Relaxed structures from a DFT study of Si3N4 (P63/m); β-Si3N4-type structure, in tension along [0001]

They can include metastable forms, forms that only their symmetry keeps from distorting, and reference structures, such as a clean host or a free molecule. Many lattices were held, and may come from another functional.

The crystal (Si3N4), relaxed in r2SCAN with its tensile strain held at 1% and its other strains free:
{"group": "P6_3/m", "cell": {"a": 7.59, "c": 2.933}, "sites": [["N", "2c", "1/3", "2/3", 0.25], ["N", "6h", 0.0322, 0.7019, 0.75], ["Si", "6h", 0.1754, 0.7698, 0.25]]}

The crystal (Si3N4), relaxed in r2SCAN with its tensile strain held at 2.5% and its other strains free:
{"group": "P6_3/m", "cell": {"a": 7.57, "c": 2.977}, "sites": [["N", "2c", "1/3", "2/3", 0.25], ["N", "6h", 0.0337, 0.7033, 0.75], ["Si", "6h", 0.1753, 0.7704, 0.25]]}

The crystal (Si3N4), relaxed in r2SCAN with its tensile strain held at 5% and its other strains free:
{"group": "P6_3/m", "cell": {"a": 7.535, "c": 3.05}, "sites": [["N", "2c", "1/3", "2/3", 0.25], ["N", "6h", 0.0362, 0.7058, 0.75], ["Si", "6h", 0.1753, 0.7717, 0.25]]}

The crystal (Si3N4), relaxed in r2SCAN with its tensile strain held at 7.5% and its other strains free:
{"group": "P6_3/m", "cell": {"a": 7.5, "c": 3.122}, "sites": [["N", "2c", "1/3", "2/3", 0.25], ["N", "6h", 0.0389, 0.7086, 0.75], ["Si", "6h", 0.1757, 0.7734, 0.25]]}

The crystal (Si3N4), relaxed in r2SCAN with its tensile strain held at 10% and its other strains free:
{"group": "P6_3/m", "cell": {"a": 7.463, "c": 3.195}, "sites": [["N", "2c", "1/3", "2/3", 0.25], ["N", "6h", 0.0413, 0.7113, 0.75], ["Si", "6h", 0.1758, 0.7749, 0.25]]}

The crystal (Si3N4), relaxed in r2SCAN with its tensile strain held at 12.5% and its other strains free:
{"group": "P6_3/m", "cell": {"a": 7.427, "c": 3.268}, "sites": [["N", "2c", "1/3", "2/3", 0.25], ["N", "6h", 0.0445, 0.7146, 0.75], ["Si", "6h", 0.1767, 0.7772, 0.25]]}

The crystal (Si3N4), relaxed in r2SCAN with its tensile strain held at 15% and its other strains free:
{"group": "P6_3/m", "cell": {"a": 7.383, "c": 3.34}, "sites": [["N", "2c", "1/3", "2/3", 0.25], ["N", "6h", 0.0465, 0.7174, 0.75], ["Si", "6h", 0.1763, 0.7784, 0.25]]}

The crystal (Si3N4), relaxed in r2SCAN with its tensile strain held at 17.5% and its other strains free:
{"group": "P6_3/m", "cell": {"a": 7.339, "c": 3.413}, "sites": [["N", "2c", "1/3", "2/3", 0.25], ["N", "6h", 0.0499, 0.7213, 0.75], ["Si", "6h", 0.177, 0.7807, 0.25]]}

The crystal (Si3N4), relaxed in r2SCAN with its tensile strain held at 20% and its other strains free:
{"group": "P6_3/m", "cell": {"a": 7.288, "c": 3.485}, "sites": [["N", "2c", "1/3", "2/3", 0.25], ["N", "6h", 0.0527, 0.7251, 0.75], ["Si", "6h", 0.1768, 0.7825, 0.25]]}

The crystal (Si3N4), relaxed in r2SCAN with its tensile strain held at 26.25% and its other strains free:
{"group": "P6_3/m", "cell": {"a": 7.123, "c": 3.667}, "sites": [["N", "2c", "1/3", "2/3", 0.25], ["N", "6h", 0.0633, 0.7387, 0.75], ["Si", "6h", 0.1761, 0.7882, 0.25]]}

The crystal (Si3N4), relaxed in r2SCAN with its tensile strain held at 25% and its other strains free:
{"group": "P6_3/m", "cell": {"a": 7.149, "c": 3.631}, "sites": [["N", "2c", "1/3", "2/3", 0.25], ["N", "6h", 0.0616, 0.7364, 0.75], ["Si", "6h", 0.1761, 0.7871, 0.25]]}

The crystal (Si3N4), relaxed in r2SCAN with its tensile strain held at 22.5% and its other strains free:
{"group": "P6_3/m", "cell": {"a": 7.225, "c": 3.558}, "sites": [["N", "2c", "1/3", "2/3", 0.25], ["N", "6h", 0.0574, 0.7308, 0.75], ["Si", "6h", 0.1769, 0.7851, 0.25]]}

The crystal (Si3N4), relaxed in r2SCAN with its tensile strain held at 26.88% and its other strains free:
{"group": "P6_3/m", "cell": {"a": 7.039, "c": 3.685}, "sites": [["N", "2c", "1/3", "2/3", 0.25], ["N", "6h", 0.0673, 0.7444, 0.75], ["Si", "6h", 0.1732, 0.7888, 0.25]]}

The crystal (Si3N4), relaxed in r2SCAN with its tensile strain held at 26.25% and its other strains free:
{"group": "P6_3/m", "cell": {"a": 7.084, "c": 3.667}, "sites": [["N", "2c", "1/3", "2/3", 0.25], ["N", "6h", 0.065, 0.7413, 0.75], ["Si", "6h", 0.1745, 0.7882, 0.25]]}

The crystal (Si3N4), relaxed in PBEsol with its tensile strain held at 1% and its other strains free:
{"group": "P6_3/m", "cell": {"a": 7.614, "c": 2.94}, "sites": [["N", "2c", "1/3", "2/3", 0.25], ["N", "6h", 0.0306, 0.7006, 0.75], ["Si", "6h", 0.1738, 0.7679, 0.25]]}

The crystal (Si3N4), relaxed in PBEsol with its tensile strain held at 2.5% and its other strains free:
{"group": "P6_3/m", "cell": {"a": 7.593, "c": 2.984}, "sites": [["N", "2c", "1/3", "2/3", 0.25], ["N", "6h", 0.0321, 0.702, 0.75], ["Si", "6h", 0.1736, 0.7685, 0.25]]}

The crystal (Si3N4), relaxed in PBEsol with its tensile strain held at 5% and its other strains free:
{"group": "P6_3/m", "cell": {"a": 7.555, "c": 3.057}, "sites": [["N", "2c", "1/3", "2/3", 0.25], ["N", "6h", 0.0347, 0.7047, 0.75], ["Si", "6h", 0.1735, 0.7697, 0.25]]}

The crystal (Si3N4), relaxed in PBEsol with its tensile strain held at 7.5% and its other strains free:
{"group": "P6_3/m", "cell": {"a": 7.517, "c": 3.13}, "sites": [["N", "2c", "1/3", "2/3", 0.25], ["N", "6h", 0.0374, 0.7075, 0.75], ["Si", "6h", 0.1737, 0.7713, 0.25]]}

The crystal (Si3N4), relaxed in PBEsol with its tensile strain held at 10% and its other strains free:
{"group": "P6_3/m", "cell": {"a": 7.477, "c": 3.202}, "sites": [["N", "2c", "1/3", "2/3", 0.25], ["N", "6h", 0.0402, 0.7106, 0.75], ["Si", "6h", 0.1739, 0.773, 0.25]]}

The crystal (Si3N4), relaxed in PBEsol with its tensile strain held at 12.5% and its other strains free:
{"group": "P6_3/m", "cell": {"a": 7.435, "c": 3.275}, "sites": [["N", "2c", "1/3", "2/3", 0.25], ["N", "6h", 0.043, 0.7139, 0.75], ["Si", "6h", 0.1741, 0.7748, 0.25]]}

The crystal (Si3N4), relaxed in PBEsol with its tensile strain held at 15% and its other strains free:
{"group": "P6_3/m", "cell": {"a": 7.389, "c": 3.348}, "sites": [["N", "2c", "1/3", "2/3", 0.25], ["N", "6h", 0.0461, 0.7176, 0.75], ["Si", "6h", 0.1743, 0.7767, 0.25]]}

The crystal (Si3N4), relaxed in PBEsol with its tensile strain held at 17.5% and its other strains free:
{"group": "P6_3/m", "cell": {"a": 7.338, "c": 3.421}, "sites": [["N", "2c", "1/3", "2/3", 0.25], ["N", "6h", 0.0494, 0.7218, 0.75], ["Si", "6h", 0.1743, 0.7787, 0.25]]}

The crystal (Si3N4), relaxed in PBEsol with its tensile strain held at 20% and its other strains free:
{"group": "P6_3/m", "cell": {"a": 7.279, "c": 3.494}, "sites": [["N", "2c", "1/3", "2/3", 0.25], ["N", "6h", 0.0531, 0.7266, 0.75], ["Si", "6h", 0.1741, 0.7807, 0.25]]}

The crystal (Si3N4), relaxed in PBEsol with its tensile strain held at 25% and its other strains free:
{"group": "P6_3/m", "cell": {"a": 7.063, "c": 3.639}, "sites": [["N", "2c", "1/3", "2/3", 0.25], ["N", "6h", 0.0641, 0.7423, 0.75], ["Si", "6h", 0.1691, 0.7842, 0.25]]}

The crystal (Si3N4), relaxed in PBEsol with its tensile strain held at 23.75% and its other strains free:
{"group": "P6_3/m", "cell": {"a": 7.163, "c": 3.603}, "sites": [["N", "2c", "1/3", "2/3", 0.25], ["N", "6h", 0.0595, 0.7355, 0.75], ["Si", "6h", 0.1724, 0.7836, 0.25]]}

The crystal (Si3N4), relaxed in PBEsol with its tensile strain held at 22.5% and its other strains free:
{"group": "P6_3/m", "cell": {"a": 7.193, "c": 3.566}, "sites": [["N", "2c", "1/3", "2/3", 0.25], ["N", "6h", 0.0577, 0.7329, 0.75], ["Si", "6h", 0.1726, 0.7826, 0.25]]}

The crystal (Si3N4), relaxed in PBEsol with its tensile strain held at 24.37% and its other strains free:
{"group": "P6_3/m", "cell": {"a": 7.111, "c": 3.621}, "sites": [["N", "2c", "1/3", "2/3", 0.25], ["N", "6h", 0.0619, 0.7392, 0.75], ["Si", "6h", 0.1707, 0.7839, 0.25]]}

The crystal (Si3N4), relaxed in PBEsol with its tensile strain held at 23.21% and its other strains free:
{"group": "P6_3/m", "cell": {"a": 7.164, "c": 3.587}, "sites": [["N", "2c", "1/3", "2/3", 0.25], ["N", "6h", 0.0593, 0.7352, 0.75], ["Si", "6h", 0.1719, 0.7831, 0.25]]}

The crystal (Si3N4), relaxed in PBEsol with its tensile strain held at 21.35% and its other strains free:
{"group": "P6_3/m", "cell": {"a": 7.231, "c": 3.533}, "sites": [["N", "2c", "1/3", "2/3", 0.25], ["N", "6h", 0.0556, 0.7301, 0.75], ["Si", "6h", 0.1732, 0.7817, 0.25]]}

The crystal (Si3N4), relaxed in RPBE with its tensile strain held at 1% and its other strains free:
{"group": "P6_3/m", "cell": {"a": 7.684, "c": 2.968}, "sites": [["N", "2c", "1/3", "2/3", 0.25], ["N", "6h", 0.0324, 0.7024, 0.75], ["Si", "6h", 0.1756, 0.77, 0.25]]}

The crystal (Si3N4), relaxed in RPBE with its tensile strain held at 2.5% and its other strains free:
{"group": "P6_3/m", "cell": {"a": 7.663, "c": 3.012}, "sites": [["N", "2c", "1/3", "2/3", 0.25], ["N", "6h", 0.0339, 0.7039, 0.75], ["Si", "6h", 0.1755, 0.7707, 0.25]]}

The crystal (Si3N4), relaxed in RPBE with its tensile strain held at 5% and its other strains free:
{"group": "P6_3/m", "cell": {"a": 7.629, "c": 3.085}, "sites": [["N", "2c", "1/3", "2/3", 0.25], ["N", "6h", 0.0364, 0.7063, 0.75], ["Si", "6h", 0.1757, 0.7721, 0.25]]}

The crystal (Si3N4), relaxed in RPBE with its tensile strain held at 7.5% and its other strains free:
{"group": "P6_3/m", "cell": {"a": 7.593, "c": 3.159}, "sites": [["N", "2c", "1/3", "2/3", 0.25], ["N", "6h", 0.0389, 0.7091, 0.75], ["Si", "6h", 0.1759, 0.7737, 0.25]]}

The crystal (Si3N4), relaxed in RPBE with its tensile strain held at 10% and its other strains free:
{"group": "P6_3/m", "cell": {"a": 7.558, "c": 3.232}, "sites": [["N", "2c", "1/3", "2/3", 0.25], ["N", "6h", 0.0417, 0.712, 0.75], ["Si", "6h", 0.1766, 0.7757, 0.25]]}

The crystal (Si3N4), relaxed in RPBE with its tensile strain held at 12.5% and its other strains free:
{"group": "P6_3/m", "cell": {"a": 7.52, "c": 3.305}, "sites": [["N", "2c", "1/3", "2/3", 0.25], ["N", "6h", 0.0442, 0.715, 0.75], ["Si", "6h", 0.177, 0.7775, 0.25]]}

The crystal (Si3N4), relaxed in RPBE with its tensile strain held at 15% and its other strains free:
{"group": "P6_3/m", "cell": {"a": 7.481, "c": 3.379}, "sites": [["N", "2c", "1/3", "2/3", 0.25], ["N", "6h", 0.0472, 0.7185, 0.75], ["Si", "6h", 0.1776, 0.7796, 0.25]]}

The crystal (Si3N4), relaxed in RPBE with its tensile strain held at 17.5% and its other strains free:
{"group": "P6_3/m", "cell": {"a": 7.436, "c": 3.452}, "sites": [["N", "2c", "1/3", "2/3", 0.25], ["N", "6h", 0.0501, 0.7221, 0.75], ["Si", "6h", 0.1778, 0.7815, 0.25]]}

The crystal (Si3N4), relaxed in RPBE with its tensile strain held at 20% and its other strains free:
{"group": "P6_3/m", "cell": {"a": 7.387, "c": 3.526}, "sites": [["N", "2c", "1/3", "2/3", 0.25], ["N", "6h", 0.0535, 0.7264, 0.75], ["Si", "6h", 0.1782, 0.7838, 0.25]]}

The crystal (Si3N4), relaxed in RPBE with its tensile strain held at 25% and its other strains free:
{"group": "P6_3/m", "cell": {"a": 7.26, "c": 3.673}, "sites": [["N", "2c", "1/3", "2/3", 0.25], ["N", "6h", 0.0611, 0.7365, 0.75], ["Si", "6h", 0.1773, 0.7879, 0.25]]}

The crystal (Si3N4), relaxed in RPBE with its tensile strain held at 27.5% and its other strains free:
{"group": "P6_3/m", "cell": {"a": 7.091, "c": 3.746}, "sites": [["N", "2c", "1/3", "2/3", 0.25], ["N", "6h", 0.0694, 0.7484, 0.75], ["Si", "6h", 0.1724, 0.7897, 0.25]]}

The crystal (Si3N4), relaxed in RPBE with its tensile strain held at 26.25% and its other strains free:
{"group": "P6_3/m", "cell": {"a": 7.213, "c": 3.709}, "sites": [["N", "2c", "1/3", "2/3", 0.25], ["N", "6h", 0.0634, 0.7398, 0.75], ["Si", "6h", 0.1764, 0.7887, 0.25]]}

The crystal (Si3N4), relaxed in RPBE with its tensile strain held at 22.5% and its other strains free:
{"group": "P6_3/m", "cell": {"a": 7.32, "c": 3.599}, "sites": [["N", "2c", "1/3", "2/3", 0.25], ["N", "6h", 0.0574, 0.7316, 0.75], ["Si", "6h", 0.1775, 0.7857, 0.25]]}
